Relaxed crystal structures

CuFeIn2O5 (P-6m2), relaxed in r2SCAN+U+rVV10:
{"group": "P-6m2", "cell": {"a": 3.317, "c": 11.89}, "sites": [["Fe", "1c", "1/3", "2/3", 0], ["O", "1a", 0, 0, 0], ["O", "2h", "1/3", "2/3", 0.1687], ["In", "2g", 0, 0, 0.2574], ["O", "2i", "2/3", "1/3", 0.3453], ["Cu", "1f", "2/3", "1/3", 0.5]]}

CuFeSc2O5 (P-6m2), relaxed in r2SCAN+U+rVV10:
{"group": "P-6m2", "cell": {"a": 3.264, "c": 11.641}, "sites": [["Fe", "1c", "1/3", "2/3", 0], ["O", "1a", 0, 0, 0], ["O", "2h", "1/3", "2/3", 0.172], ["Sc", "2g", 0, 0, 0.2576], ["O", "2i", "2/3", "1/3", 0.3428], ["Cu", "1f", "2/3", "1/3", 0.5]]}

CuFeRh2O5 (P-6m2), relaxed in r2SCAN+U+rVV10:
{"group": "P-6m2", "cell": {"a": 3.168, "c": 11.63}, "sites": [["Fe", "1c", "1/3", "2/3", 0], ["O", "1a", 0, 0, 0], ["O", "2h", "1/3", "2/3", 0.1774], ["Rh", "2g", 0, 0, 0.2605], ["O", "2i", "2/3", "1/3", 0.3423], ["Cu", "1f", "2/3", "1/3", 0.5]]}

Cu2FeGa3O7 (R3m), relaxed in r2SCAN+U+rVV10:
{"group": "R3m", "cell": {"a": 3.066, "c": 52.193}, "sites": [["Fe", "3a", 0, 0, 0.002], ["O", "3a", 0, 0, 0.3353], ["O", "3a", 0, 0, 0.0417], ["Ga", "3a", 0, 0, 0.3939], ["O", "3a", 0, 0, 0.7457], ["Cu", "3a", 0, 0, 0.7813], ["O", "3a", 0, 0, 0.8168], ["Ga", "3a", 0, 0, 0.1687], ["O", "3a", 0, 0, 0.5206], ["Cu", "3a", 0, 0, 0.5561], ["O", "3a", 0, 0, 0.5916], ["Ga", "3a", 0, 0, 0.2768], ["O", "3a", 0, 0, 0.9623]]}

Cu2FeAlRh2O7 (R3m), relaxed in r2SCAN+U+rVV10:
{"group": "R3m", "cell": {"a": 3.091, "c": 52.016}, "sites": [["Fe", "3a", 0, 0, 0], ["O", "3a", 0, 0, 0.3333], ["O", "3a", 0, 0, 0.0399], ["Rh", "3a", 0, 0, 0.3926], ["O", "3a", 0, 0, 0.7451], ["Cu", "3a", 0, 0, 0.7804], ["O", "3a", 0, 0, 0.8161], ["Al", "3a", 0, 0, 0.1667], ["O", "3a", 0, 0, 0.5172], ["Cu", "3a", 0, 0, 0.5529], ["O", "3a", 0, 0, 0.5882], ["Rh", "3a", 0, 0, 0.2741], ["O", "3a", 0, 0, 0.9601]]}

Cu2FeGaRh2O7 (R3m), relaxed in r2SCAN+U+rVV10:
{"group": "R3m", "cell": {"a": 3.118, "c": 52.09}, "sites": [["Fe", "3a", 0, 0, 0], ["O", "3a", 0, 0, 0.3333], ["O", "3a", 0, 0, 0.0398], ["Rh", "3a", 0, 0, 0.3921], ["O", "3a", 0, 0, 0.7443], ["Cu", "3a", 0, 0, 0.7795], ["O", "3a", 0, 0, 0.8151], ["Ga", "3a", 0, 0, 0.1667], ["O", "3a", 0, 0, 0.5183], ["Cu", "3a", 0, 0, 0.5538], ["O", "3a", 0, 0, 0.5891], ["Rh", "3a", 0, 0, 0.2745], ["O", "3a", 0, 0, 0.9603]]}

CuFeGaRhO5 (P3m1), relaxed in r2SCAN+U+rVV10:
{"group": "P3m1", "cell": {"a": 3.136, "c": 11.669}, "sites": [["Fe", "1b", "1/3", "2/3", 0], ["O", "1a", 0, 0, 0.0009], ["O", "1b", "1/3", "2/3", 0.1771], ["Rh", "1a", 0, 0, 0.2614], ["O", "1c", "2/3", "1/3", 0.3445], ["Cu", "1c", "2/3", "1/3", 0.5017], ["O", "1c", "2/3", "1/3", 0.6603], ["Ga", "1a", 0, 0, 0.7414], ["O", "1b", "1/3", "2/3", 0.8234]]}

CuFeGaRhO5 (P3m1), relaxed in HSE06+D3:
{"group": "P3m1", "cell": {"a": 3.117, "c": 11.594}, "sites": [["Fe", "1b", "1/3", "2/3", 0], ["O", "1a", 0, 0, 0.0004], ["O", "1b", "1/3", "2/3", 0.1772], ["Rh", "1a", 0, 0, 0.2611], ["O", "1c", "2/3", "1/3", 0.3438], ["Cu", "1c", "2/3", "1/3", 0.5011], ["O", "1c", "2/3", "1/3", 0.6595], ["Ga", "1a", 0, 0, 0.7409], ["O", "1b", "1/3", "2/3", 0.8234]]}

CuFeGaRhO5 (Cmc21), relaxed in r2SCAN+U+rVV10:
{"group": "Cmc2_1", "cell": {"a": 2.914, "b": 9.868, "c": 12.552}, "sites": [["Rh", "4a", 0, 0.0146, 0], ["Fe", "4a", 0, 0.2762, 0.1241], ["Ga", "4a", 0, 0.2573, 0.3868], ["Cu", "4a", 0, 0.5313, 0.2261], ["O", "4a", 0, 0.1608, 0.256], ["O", "4a", 0, 0.3527, 0.5353], ["O", "4a", 0, 0.3643, 0.9635], ["O", "4a", 0, 0.0719, 0.6486], ["O", "4a", 0, 0.1198, 0.8608]]}

Cu3FeRh4O9 (P-6m2), relaxed in r2SCAN+U+rVV10:
{"group": "P-6m2", "cell": {"a": 3.133, "c": 22.96}, "sites": [["Fe", "1c", "1/3", "2/3", 0], ["O", "1a", 0, 0, 0], ["O", "2h", "1/3", "2/3", 0.0901], ["Rh", "2g", 0, 0, 0.1329], ["O", "2i", "2/3", "1/3", 0.1753], ["Cu", "2i", "2/3", "1/3", 0.2553], ["O", "2i", "2/3", "1/3", 0.3353], ["Rh", "2h", "1/3", "2/3", 0.3776], ["O", "2g", 0, 0, 0.42], ["Cu", "1b", 0, 0, 0.5]]}

CuFeRh2O5 (P63/mmc), relaxed in r2SCAN+U+rVV10:
{"group": "P6_3/mmc", "cell": {"a": 3.168, "c": 23.259}, "sites": [["Cu", "2a", 0, 0, 0], ["O", "4e", 0, 0, 0.0789], ["Rh", "4f", "1/3", "2/3", 0.1198], ["O", "4f", "1/3", "2/3", 0.6613], ["Fe", "2d", "1/3", "2/3", 0.75], ["O", "2c", "1/3", "2/3", 0.25]]}

CuFeRh2O5 (Cmc21), relaxed in r2SCAN+U+rVV10:
{"group": "Cmc2_1", "cell": {"a": 2.936, "b": 10.032, "c": 12.647}, "sites": [["Rh", "4a", 0, 0.0178, 0], ["Fe", "4a", 0, 0.2839, 0.1259], ["Rh", "4a", 0, 0.2541, 0.3927], ["Cu", "4a", 0, 0.5392, 0.2211], ["O", "4a", 0, 0.1638, 0.2501], ["O", "4a", 0, 0.3485, 0.5358], ["O", "4a", 0, 0.3753, 0.9705], ["O", "4a", 0, 0.0657, 0.6482], ["O", "4a", 0, 0.1196, 0.8595]]}
